Relaxed surfaces of CaPd3Sn2 (C2/m)

Miller indices refer to the conventional cell with roughly a = 17.9 Å, b = 4.2 Å, c = 10.3 Å, beta = 105.3°. A slab's termination, or an adsorbate's site, needn't be the most stable one. Unless it was free, the lattice is the bulk crystal's, which may come from another functional.

A (11-3) slab (12 Ca, 36 Pd and 24 Sn atoms), relaxed in RPBE with the first 36 atoms held:
72
Lattice="9.2903 0 0 3.4533 15.5685 0 0 0 24.5799" pbc="T T F"
Sn 11.092 14.061 10.207
Pd 1.804 5.217 10.387
Sn 10.265 7.827 10.422
Sn 5.394 9.228 10.396
Pd 8.459 1.174 10.774
Pd 6.374 3.396 10.804
Pd 5.629 0.2 10.882
Ca 7.275 6.461 10.941
Ca 2.523 10.848 10.854
Pd 4.356 14.245 10.941
Ca 2.736 2.073 11.029
Pd 8.921 12.721 11.001
Pd 8.176 9.525 11.079
Pd 6.091 11.748 11.109
Sn 9.155 3.694 11.487
Sn 4.285 5.094 11.461
Pd 3.455 7.704 11.496
Sn 6.911 14.429 11.676
Sn 6.631 1.723 12.904
Pd 10.087 8.448 13.084
Sn 9.257 11.057 13.119
Sn 4.387 12.458 13.093
Pd 7.451 4.404 13.471
Pd 5.366 6.627 13.501
Pd 9.186 1.907 13.638
Pd 4.621 3.431 13.579
Ca 6.267 9.691 13.638
Ca 10.805 14.078 13.551
Pd 4.46 0.383 13.698
Ca 1.729 5.304 13.726
Pd 7.168 12.755 13.776
Pd 5.083 14.978 13.806
Sn 8.148 6.924 14.184
Sn 3.277 8.325 14.158
Pd 2.447 10.934 14.193
Sn 2.45 2.091 14.373
Sn 2.728 10.859 7.311
Sn 1.97 4.594 7.74
Sn 6.507 5.912 7.726
Pd 7.289 0.098 8.147
Pd 2.682 2.024 8.078
Ca 8.347 3.155 8.322
Ca 3.558 7.604 8.269
Pd 9.985 9.444 8.34
Pd 5.199 10.847 8.325
Pd 10.107 12.46 8.289
Pd 9.154 6.281 8.388
Pd 3.661 13.174 8.404
Pd 7.13 8.374 8.539
Ca 7.232 14.328 8.492
Sn 0.739 0.277 8.61
Sn 5.323 1.863 8.667
Pd 4.477 4.485 8.76
Sn 7.879 11.099 8.82
Sn 5.663 5.052 15.76
Pd 9.065 11.667 15.82
Sn 8.219 14.288 15.912
Sn 9.349 0.306 15.97
Pd 6.412 7.777 16.041
Ca 6.31 1.824 16.088
Pd 9.881 2.978 16.176
Pd 3.557 6.708 16.24
Pd 4.388 9.871 16.192
Pd 3.435 3.692 16.291
Pd 8.343 5.305 16.255
Ca 9.984 8.548 16.311
Ca 5.195 12.997 16.258
Pd 2.8 0.485 16.433
Pd 10.86 14.128 16.502
Sn 11.572 11.558 16.84
Sn 7.035 10.24 16.854
Sn 1.523 5.293 17.269

A (11-3) slab (12 Ca, 36 Pd and 24 Sn atoms), relaxed in RPBE with the first 36 atoms held:
72
Lattice="9.2903 0 0 3.4533 15.5685 0 0 0 24.5799" pbc="T T F"
Sn 2.728 10.859 6.061
Sn 1.97 4.594 6.49
Sn 6.507 5.912 6.476
Pd 2.682 2.024 6.828
Pd 7.289 0.098 6.897
Ca 3.558 7.604 7.019
Pd 10.107 12.46 7.039
Ca 8.347 3.155 7.072
Pd 9.154 6.281 7.138
Pd 9.985 9.444 7.09
Pd 5.199 10.847 7.075
Pd 3.661 13.174 7.154
Ca 7.232 14.328 7.242
Pd 7.13 8.374 7.289
Sn 0.739 0.277 7.36
Sn 5.323 1.863 7.417
Pd 4.477 4.485 7.51
Sn 7.879 11.099 7.57
Sn 11.092 14.061 8.957
Pd 1.804 5.217 9.137
Sn 5.394 9.228 9.146
Sn 10.265 7.827 9.172
Pd 8.459 1.174 9.524
Pd 5.629 0.2 9.632
Pd 6.374 3.396 9.554
Ca 2.523 10.848 9.604
Ca 7.275 6.461 9.691
Pd 4.356 14.245 9.691
Ca 2.736 2.073 9.779
Pd 8.176 9.525 9.829
Pd 8.921 12.721 9.751
Pd 6.091 11.748 9.859
Sn 9.155 3.694 10.237
Sn 4.285 5.094 10.211
Pd 3.455 7.704 10.246
Sn 6.911 14.429 10.426
Sn 6.635 1.769 11.623
Pd 10.163 8.46 11.812
Sn 9.247 11.087 11.904
Sn 4.44 12.476 11.881
Pd 9.253 1.682 12.232
Pd 5.353 6.507 12.282
Ca 6.23 9.723 12.301
Ca 10.96 14.197 12.341
Pd 4.742 3.545 12.425
Pd 4.566 0.304 12.534
Pd 7.663 4.278 12.501
Ca 1.779 5.355 12.613
Pd 7.219 12.805 12.604
Pd 5.148 14.989 12.586
Sn 8.105 6.981 12.774
Pd 2.484 10.86 12.822
Sn 3.362 8.291 12.984
Sn 2.53 2.127 13.058
Pd 9.74 3.226 14.586
Sn 5.753 5.06 14.635
Pd 9.158 11.691 14.588
Pd 6.406 7.844 14.706
Sn 0.23 0.478 14.772
Ca 6.382 1.828 14.833
Sn 8.389 14.288 14.759
Pd 4.488 10.027 14.857
Pd 3.563 6.615 15.016
Ca 9.985 8.531 15.014
Pd 3 0.538 15.126
Pd 3.463 3.66 15.057
Pd 8.403 5.68 15.068
Ca 5.314 13.124 15.064
Pd 11.043 14.254 15.288
Sn 11.683 11.65 15.446
Sn 7.1 10.286 15.544
Sn 1.532 5.215 16.072

A (11-3) slab with C added as an adsorbate (1 C, 12 Ca, 36 Pd and 24 Sn atoms), relaxed in RPBE with the first 36 atoms held:
73
Lattice="9.2903 0 0 3.4533 15.5685 0 0 0 24.5799" pbc="T T F"
Sn 2.728 10.859 6.061
Sn 1.97 4.594 6.49
Sn 6.507 5.912 6.476
Pd 2.682 2.024 6.828
Pd 7.289 0.098 6.897
Ca 3.558 7.604 7.019
Pd 10.107 12.46 7.039
Ca 8.347 3.155 7.072
Pd 9.154 6.281 7.138
Pd 9.985 9.444 7.09
Pd 5.199 10.847 7.075
Pd 3.661 13.174 7.154
Ca 7.232 14.328 7.242
Pd 7.13 8.374 7.289
Sn 0.739 0.277 7.36
Sn 5.323 1.863 7.417
Pd 4.477 4.485 7.51
Sn 7.879 11.099 7.57
Sn 11.092 14.061 8.957
Pd 1.804 5.217 9.137
Sn 5.394 9.228 9.146
Sn 10.265 7.827 9.172
Pd 8.459 1.174 9.524
Pd 5.629 0.2 9.632
Pd 6.374 3.396 9.554
Ca 2.523 10.848 9.604
Ca 7.275 6.461 9.691
Pd 4.356 14.245 9.691
Ca 2.736 2.073 9.779
Pd 8.176 9.525 9.829
Pd 8.921 12.721 9.751
Pd 6.091 11.748 9.859
Sn 9.155 3.694 10.237
Sn 4.285 5.094 10.211
Pd 3.455 7.704 10.246
Sn 6.911 14.429 10.426
Sn 6.608 1.75 11.618
Pd 10.171 8.473 11.811
Sn 9.227 11.086 11.912
Sn 4.419 12.486 11.861
Pd 9.234 1.705 12.242
Pd 5.38 6.488 12.286
Ca 6.201 9.747 12.304
Ca 10.918 14.189 12.346
Pd 4.698 3.529 12.438
Pd 4.516 0.331 12.541
Pd 7.598 4.276 12.492
Ca 1.799 5.357 12.642
Pd 7.194 12.811 12.604
Pd 5.118 14.992 12.588
Sn 8.098 7.042 12.798
Pd 2.473 10.874 12.83
Sn 3.365 8.29 12.961
Sn 2.469 2.117 13.086
C 7.666 3.927 14.519
Pd 9.126 11.697 14.596
Pd 9.525 3.245 14.748
Sn 5.554 5.085 14.712
Pd 6.39 7.833 14.744
Sn 0.155 0.441 14.765
Sn 8.321 14.297 14.76
Ca 6.276 1.834 14.86
Pd 4.423 9.935 14.912
Pd 3.244 3.752 15.019
Ca 10.044 8.636 15.016
Ca 5.257 13.106 15.044
Pd 3.477 6.798 15.135
Pd 2.902 0.521 15.158
Pd 8.293 5.724 15.176
Pd 10.971 14.222 15.289
Sn 7.053 10.288 15.55
Sn 11.658 11.637 15.466
Sn 1.455 5.353 16.163

A (11-3) slab with C added as an adsorbate (1 C, 12 Ca, 36 Pd and 24 Sn atoms), relaxed in RPBE with the first 36 atoms held:
73
Lattice="9.2903 0 0 3.4533 15.5685 0 0 0 24.5799" pbc="T T F"
Sn 2.728 10.859 6.061
Sn 1.97 4.594 6.49
Sn 6.507 5.912 6.476
Pd 2.682 2.024 6.828
Pd 7.289 0.098 6.897
Ca 3.558 7.604 7.019
Pd 10.107 12.46 7.039
Ca 8.347 3.155 7.072
Pd 9.154 6.281 7.138
Pd 9.985 9.444 7.09
Pd 5.199 10.847 7.075
Pd 3.661 13.174 7.154
Ca 7.232 14.328 7.242
Pd 7.13 8.374 7.289
Sn 0.739 0.277 7.36
Sn 5.323 1.863 7.417
Pd 4.477 4.485 7.51
Sn 7.879 11.099 7.57
Sn 11.092 14.061 8.957
Pd 1.804 5.217 9.137
Sn 5.394 9.228 9.146
Sn 10.265 7.827 9.172
Pd 8.459 1.174 9.524
Pd 5.629 0.2 9.632
Pd 6.374 3.396 9.554
Ca 2.523 10.848 9.604
Ca 7.275 6.461 9.691
Pd 4.356 14.245 9.691
Ca 2.736 2.073 9.779
Pd 8.176 9.525 9.829
Pd 8.921 12.721 9.751
Pd 6.091 11.748 9.859
Sn 9.155 3.694 10.237
Sn 4.285 5.094 10.211
Pd 3.455 7.704 10.246
Sn 6.911 14.429 10.426
Sn 6.619 1.736 11.609
Pd 10.069 8.423 11.822
Sn 4.414 12.487 11.844
Sn 9.232 11.072 11.902
Pd 7.341 4.45 12.089
Pd 5.309 6.584 12.285
Ca 6.248 9.658 12.328
Ca 10.891 14.153 12.325
Pd 4.672 3.492 12.367
Pd 4.55 0.243 12.541
Pd 9.139 2.056 12.638
Ca 1.85 5.307 12.575
Pd 7.165 12.776 12.582
Pd 4.989 15.071 12.574
Sn 3.269 8.346 12.915
Pd 2.458 10.946 12.917
Sn 8.2 6.829 13.02
Sn 2.581 2.048 13.185
C 8.703 2.459 14.613
Sn 5.878 5.121 14.562
Pd 9.123 11.627 14.582
Pd 8.593 4.473 14.653
Pd 6.385 7.83 14.729
Sn 8.261 14.202 14.765
Sn 0.054 0.192 14.937
Ca 6.25 1.79 14.863
Pd 3.627 3.806 15.017
Pd 3.634 6.737 14.988
Ca 10.026 8.536 15.047
Pd 4.396 9.86 14.959
Ca 5.193 12.945 15
Pd 2.823 0.35 15.222
Pd 10.876 14.001 15.261
Pd 1.158 2.653 15.563
Sn 7.063 10.248 15.569
Sn 11.598 11.456 15.635
Sn 1.574 5.318 15.995

A (11-3) slab with CH3 added as an adsorbate (1 C, 12 Ca, 3 H, 36 Pd and 24 Sn atoms), relaxed in RPBE with the first 36 atoms held:
76
Lattice="9.2903 0 0 3.4533 15.5685 0 0 0 24.5799" pbc="T T F"
Sn 2.728 10.859 6.061
Sn 1.97 4.594 6.49
Sn 6.507 5.912 6.476
Pd 2.682 2.024 6.828
Pd 7.289 0.098 6.897
Ca 3.558 7.604 7.019
Pd 10.107 12.46 7.039
Ca 8.347 3.155 7.072
Pd 9.154 6.281 7.138
Pd 9.985 9.444 7.09
Pd 5.199 10.847 7.075
Pd 3.661 13.174 7.154
Ca 7.232 14.328 7.242
Pd 7.13 8.374 7.289
Sn 0.739 0.277 7.36
Sn 5.323 1.863 7.417
Pd 4.477 4.485 7.51
Sn 7.879 11.099 7.57
Sn 11.092 14.061 8.957
Pd 1.804 5.217 9.137
Sn 5.394 9.228 9.146
Sn 10.265 7.827 9.172
Pd 8.459 1.174 9.524
Pd 5.629 0.2 9.632
Pd 6.374 3.396 9.554
Ca 2.523 10.848 9.604
Ca 7.275 6.461 9.691
Pd 4.356 14.245 9.691
Ca 2.736 2.073 9.779
Pd 8.176 9.525 9.829
Pd 8.921 12.721 9.751
Pd 6.091 11.748 9.859
Sn 9.155 3.694 10.237
Sn 4.285 5.094 10.211
Pd 3.455 7.704 10.246
Sn 6.911 14.429 10.426
Sn 6.628 1.758 11.624
Pd 10.171 8.455 11.813
Sn 9.241 11.082 11.908
Sn 4.43 12.489 11.875
Pd 9.23 1.753 12.284
Pd 5.346 6.517 12.284
Ca 6.201 9.731 12.302
Ca 10.93 14.19 12.349
Pd 4.73 3.535 12.408
Pd 7.557 4.356 12.356
Pd 4.552 0.292 12.536
Pd 7.205 12.808 12.606
Pd 5.122 15.011 12.574
Ca 1.75 5.325 12.764
Sn 8.11 7.011 12.76
Pd 2.487 10.855 12.819
Sn 3.352 8.282 12.983
Sn 2.539 2.114 13.05
Sn 5.748 5.08 14.634
Pd 9.155 11.721 14.582
Pd 9.855 3.128 14.747
Pd 6.434 7.835 14.707
Sn 0.178 0.427 14.755
Ca 6.331 1.84 14.831
Sn 8.335 14.31 14.783
Pd 4.481 9.983 14.876
Pd 3.471 3.68 15.044
Pd 8.443 5.527 14.957
Pd 3.568 6.642 15.048
Ca 9.966 8.52 15.007
Ca 5.288 13.104 15.055
Pd 2.936 0.571 15.157
Pd 10.999 14.215 15.293
Sn 7.103 10.294 15.53
Sn 11.675 11.614 15.454
Sn 1.55 5.235 16.206
C 1.464 5.185 18.423
H 1.678 4.161 18.755
H 9.752 5.48 18.757
H 2.215 5.871 18.833

A (11-3) slab with CH3 added as an adsorbate (1 C, 12 Ca, 3 H, 36 Pd and 24 Sn atoms), relaxed in RPBE with the first 36 atoms held:
76
Lattice="9.2903 0 0 3.4533 15.5685 0 0 0 24.5799" pbc="T T F"
Sn 2.728 10.859 6.061
Sn 1.97 4.594 6.49
Sn 6.507 5.912 6.476
Pd 2.682 2.024 6.828
Pd 7.289 0.098 6.897
Ca 3.558 7.604 7.019
Pd 10.107 12.46 7.039
Ca 8.347 3.155 7.072
Pd 9.154 6.281 7.138
Pd 9.985 9.444 7.09
Pd 5.199 10.847 7.075
Pd 3.661 13.174 7.154
Ca 7.232 14.328 7.242
Pd 7.13 8.374 7.289
Sn 0.739 0.277 7.36
Sn 5.323 1.863 7.417
Pd 4.477 4.485 7.51
Sn 7.879 11.099 7.57
Sn 11.092 14.061 8.957
Pd 1.804 5.217 9.137
Sn 5.394 9.228 9.146
Sn 10.265 7.827 9.172
Pd 8.459 1.174 9.524
Pd 5.629 0.2 9.632
Pd 6.374 3.396 9.554
Ca 2.523 10.848 9.604
Ca 7.275 6.461 9.691
Pd 4.356 14.245 9.691
Ca 2.736 2.073 9.779
Pd 8.176 9.525 9.829
Pd 8.921 12.721 9.751
Pd 6.091 11.748 9.859
Sn 9.155 3.694 10.237
Sn 4.285 5.094 10.211
Pd 3.455 7.704 10.246
Sn 6.911 14.429 10.426
Sn 6.673 1.776 11.629
Pd 10.158 8.444 11.808
Sn 9.253 11.073 11.889
Sn 4.451 12.454 11.903
Pd 9.329 1.715 12.184
Pd 5.347 6.514 12.282
Ca 6.231 9.699 12.301
Ca 11.047 14.222 12.281
Pd 4.749 3.536 12.423
Pd 4.559 0.341 12.503
Pd 7.689 4.261 12.533
Ca 1.799 5.314 12.626
Pd 7.196 12.752 12.579
Pd 5.155 14.983 12.563
Sn 8.11 6.963 12.771
Pd 2.475 10.863 12.835
Sn 3.346 8.29 12.976
Sn 2.575 2.074 13.184
Pd 9.749 3.247 14.588
Sn 5.774 5.087 14.629
Pd 9.176 11.642 14.567
Sn 8.474 14.234 14.572
Sn 0.178 0.502 14.687
Pd 6.422 7.846 14.714
Ca 6.302 1.824 14.829
Pd 4.479 9.986 14.867
Pd 3.481 3.748 15.05
Pd 3.582 6.673 15.046
Ca 9.973 8.522 15.024
Pd 8.419 5.69 15.079
Pd 2.965 0.21 15.196
Ca 5.294 13.119 15.187
Pd 11.076 14.219 15.246
Sn 7.094 10.297 15.538
Sn 11.683 11.612 15.475
Sn 1.54 5.251 16.089
C 6.13 14.913 17.168
H 6.718 14.015 17.426
H 5.069 14.73 17.416
H 3.02 0.145 17.837

A (100) slab (6 Ca, 18 Pd and 12 Sn atoms), relaxed in r2SCAN with the first 15 atoms held:
36
Lattice="4.2353 0 0 0 10.2244 0 0 0 30.9" pbc="T T F"
Pd 0 7.221 11.89
Pd 2.118 5.466 13.107
Sn 2.118 2.833 13.503
Pd 0 1.192 13.652
Ca 2.118 8.926 13.921
Sn 0 6.46 14.397
Pd 0 3.852 14.875
Sn 0 0.001 16.025
Pd 2.118 5.606 16.029
Ca 2.118 2.462 16.756
Pd 0 7.575 16.756
Sn 0 4.924 17.488
Pd 2.118 9.544 17.484
Pd 0 1.073 18.638
Sn 0 8.69 19.116
Sn 2.118 6.638 7.57
Ca 0 9.113 7.972
Pd 0 2.479 8.1
Pd 2.118 4.045 8.793
Sn 2.118 1.218 8.9
Pd 0 5.811 8.934
Pd 2.118 8.789 10.044
Sn 2.118 6.143 10.592
Ca 0 3.407 10.92
Sn 0 9.804 11.479
Pd 2.118 1.104 11.561
Ca 2.118 6.189 19.714
Sn 2.118 2.072 19.878
Pd 0 3.766 19.864
Pd 2.118 9.684 20.431
Pd 0 8.133 21.739
Pd 2.118 3.766 21.849
Ca 0 1.384 22.241
Sn 0 5.183 22.312
Pd 2.118 6.571 22.699
Sn 2.118 9.169 23.057

A (11-3) slab (12 Ca, 36 Pd and 24 Sn atoms), relaxed in r2SCAN with the first 36 atoms held:
72
Lattice="9.1136 0 0 3.3986 15.2748 0 0 0 24.3728" pbc="T T F"
Sn 10.895 13.756 10.159
Pd 1.768 5.096 10.31
Sn 10.085 7.657 10.349
Sn 5.305 9.03 10.324
Pd 8.299 1.114 10.706
Pd 6.255 3.285 10.747
Pd 5.531 0.173 10.8
Ca 2.496 10.611 10.784
Ca 2.681 2.008 10.94
Ca 7.145 6.31 10.862
Pd 8.759 12.447 10.924
Pd 4.288 13.947 10.862
Pd 8.036 9.334 10.976
Pd 5.992 11.505 11.018
Sn 8.986 3.589 11.4
Sn 4.206 4.962 11.375
Pd 3.409 7.524 11.414
Sn 6.794 14.138 11.565
Sn 6.513 1.636 12.808
Pd 9.897 8.25 12.959
Sn 9.101 10.812 12.998
Sn 4.321 12.185 12.973
Pd 4.547 3.327 13.449
Pd 7.315 4.269 13.355
Pd 5.271 6.44 13.396
Ca 10.625 13.766 13.433
Pd 9.019 1.827 13.511
Ca 6.161 9.465 13.511
Pd 4.377 0.327 13.573
Ca 1.697 5.163 13.589
Pd 7.052 12.489 13.625
Pd 5.007 14.66 13.666
Sn 8.002 6.744 14.049
Sn 3.222 8.117 14.024
Pd 2.425 10.679 14.063
Sn 2.411 2.019 14.214
Sn 2.659 10.643 7.317
Sn 1.949 4.524 7.719
Sn 6.392 5.81 7.711
Pd 7.155 0.053 8.148
Pd 2.639 2.007 8.065
Ca 3.497 7.475 8.192
Pd 9.906 12.237 8.247
Ca 8.195 3.097 8.27
Pd 8.995 6.194 8.34
Pd 9.767 9.263 8.322
Pd 5.075 10.676 8.337
Pd 3.568 12.946 8.346
Ca 7.117 14.075 8.398
Pd 7.005 8.227 8.495
Sn 0.738 0.276 8.584
Sn 5.23 1.809 8.636
Pd 4.417 4.388 8.725
Sn 7.714 10.907 8.768
Sn 5.592 4.867 15.605
Pd 8.889 11.387 15.647
Sn 8.077 13.965 15.737
Sn 0.057 0.223 15.789
Pd 6.301 7.547 15.878
Ca 6.189 1.7 15.975
Pd 9.739 2.828 16.027
Pd 8.232 5.099 16.035
Pd 4.312 9.58 16.033
Pd 3.401 3.537 16.125
Pd 3.539 6.512 16.051
Ca 5.112 12.678 16.102
Pd 2.753 0.447 16.225
Ca 9.809 8.299 16.181
Pd 10.668 13.767 16.308
Sn 6.915 9.965 16.662
Sn 11.358 11.25 16.654
Sn 1.534 5.131 17.056

A (001) slab (6 Ca, 18 Pd and 12 Sn atoms), relaxed in r2SCAN with the first 19 atoms held:
36
Lattice="4.2353 0 0 -2.1177 8.8641 0 0 0 33.9868" pbc="T T F"
Sn 2.118 5.842 12.174
Pd 2.118 3.335 13.075
Ca 0 0 13.433
Pd 0 5.529 13.791
Sn 0 3.022 14.693
Pd 2.118 1.422 15.291
Sn 0 7.478 15.595
Ca 2.118 5.096 16.259
Pd 2.118 8.69 16.655
Pd 0 2.671 17.332
Sn 2.118 1.156 17.929
Pd 0 7.444 18.344
Sn 0 4.867 18.76
Pd 2.118 3.353 19.357
Pd 2.118 6.198 20.034
Ca 0 0.928 20.43
Sn 0 7.41 21.094
Pd 0 4.602 21.398
Sn 2.118 3.001 21.996
Sn 2.118 4.05 7.809
Pd 0 5.471 7.817
Pd 2.118 1.685 8.828
Sn 0 7.869 8.843
Pd 2.118 6.267 9.517
Pd 0 0.201 10.268
Ca 0 3.762 10.414
Sn 2.118 1.367 11.394
Pd 0 7.407 11.509
Pd 2.118 0.531 22.889
Ca 2.118 5.965 23.199
Pd 0 2.714 23.673
Sn 0 0.082 24.561
Pd 0 7.408 24.907
Sn 0 4.697 25.609
Ca 2.118 2.287 25.656
Pd 2.118 6.097 26.034

A (201) slab (12 Ca, 36 Pd and 24 Sn atoms), relaxed in r2SCAN with the first 22 atoms held:
72
Lattice="8.4706 0 0 -2.1177 15.2796 0 0 0 26.416" pbc="T T F"
Pd 2.118 0.105 11.129
Pd 6.353 0.105 11.129
Pd 0 12.495 11.596
Pd 4.235 12.495 11.596
Sn 2.118 6.485 11.955
Sn 6.353 6.485 11.955
Pd 0 8.03 12.471
Pd 4.235 8.03 12.471
Sn 2.118 2.451 12.701
Sn 6.353 2.451 12.701
Ca 2.118 10.577 13.208
Ca 6.353 10.577 13.208
Ca 0 0 13.466
Ca 4.235 0 13.466
Ca 0 4.703 13.724
Ca 4.235 4.703 13.724
Sn 0 12.828 14.23
Sn 4.235 12.828 14.23
Pd 2.118 7.25 14.46
Pd 6.353 7.25 14.46
Sn 0 8.794 14.977
Sn 4.235 8.794 14.977
Ca -0.003 8.175 8.029
Ca 4.236 8.446 8.022
Ca -0.001 3.801 8.346
Ca -0.013 13.198 8.375
Ca 4.258 13.258 8.361
Sn 2.282 5.942 8.47
Sn 6.186 5.938 8.464
Pd 4.234 0.109 8.628
Pd 0 0.487 8.81
Sn 6.147 1.849 9.069
Sn 2.325 1.851 9.068
Pd 2.141 11.297 9.704
Pd 6.329 11.313 9.728
Pd 2.102 8.379 10.075
Pd 6.37 8.385 10.066
Pd -0.001 6.19 10.192
Pd 4.237 6.284 10.232
Pd 2.159 4.15 10.558
Pd 6.314 4.154 10.572
Sn 0.003 10.011 10.625
Sn 6.355 13.827 10.622
Sn 4.232 10.002 10.694
Sn 2.117 13.781 10.672
Pd 4.235 2.128 11.08
Pd 0.001 2.187 11.105
Pd 2.182 2.462 15.283
Pd 6.293 2.679 15.311
Pd 2.12 13.395 15.737
Pd 4.396 15.011 15.823
Pd 6.346 12.589 15.863
Pd -0.152 14.983 15.975
Pd 0.68 11.052 16.171
Pd 3.569 11.057 16.189
Pd 6.359 9.867 16.299
Sn 4.357 1.207 16.41
Sn -0.089 1.477 16.378
Sn 6.374 5.074 16.435
Pd 4 3.933 16.699
Pd 0.304 4.034 16.691
Pd -0.237 6.879 16.728
Pd 4.534 6.88 16.742
Sn 2.168 5.824 16.922
Pd 2.131 8.589 16.912
Sn 4.121 13.12 17.799
Sn -0.127 12.943 17.86
Pd 6.318 14.629 17.933
Sn -0.179 9.3 18.099
Sn 4.437 9.31 18.089
Pd 1.873 14.636 18.216
Ca 2.169 2.086 18.39
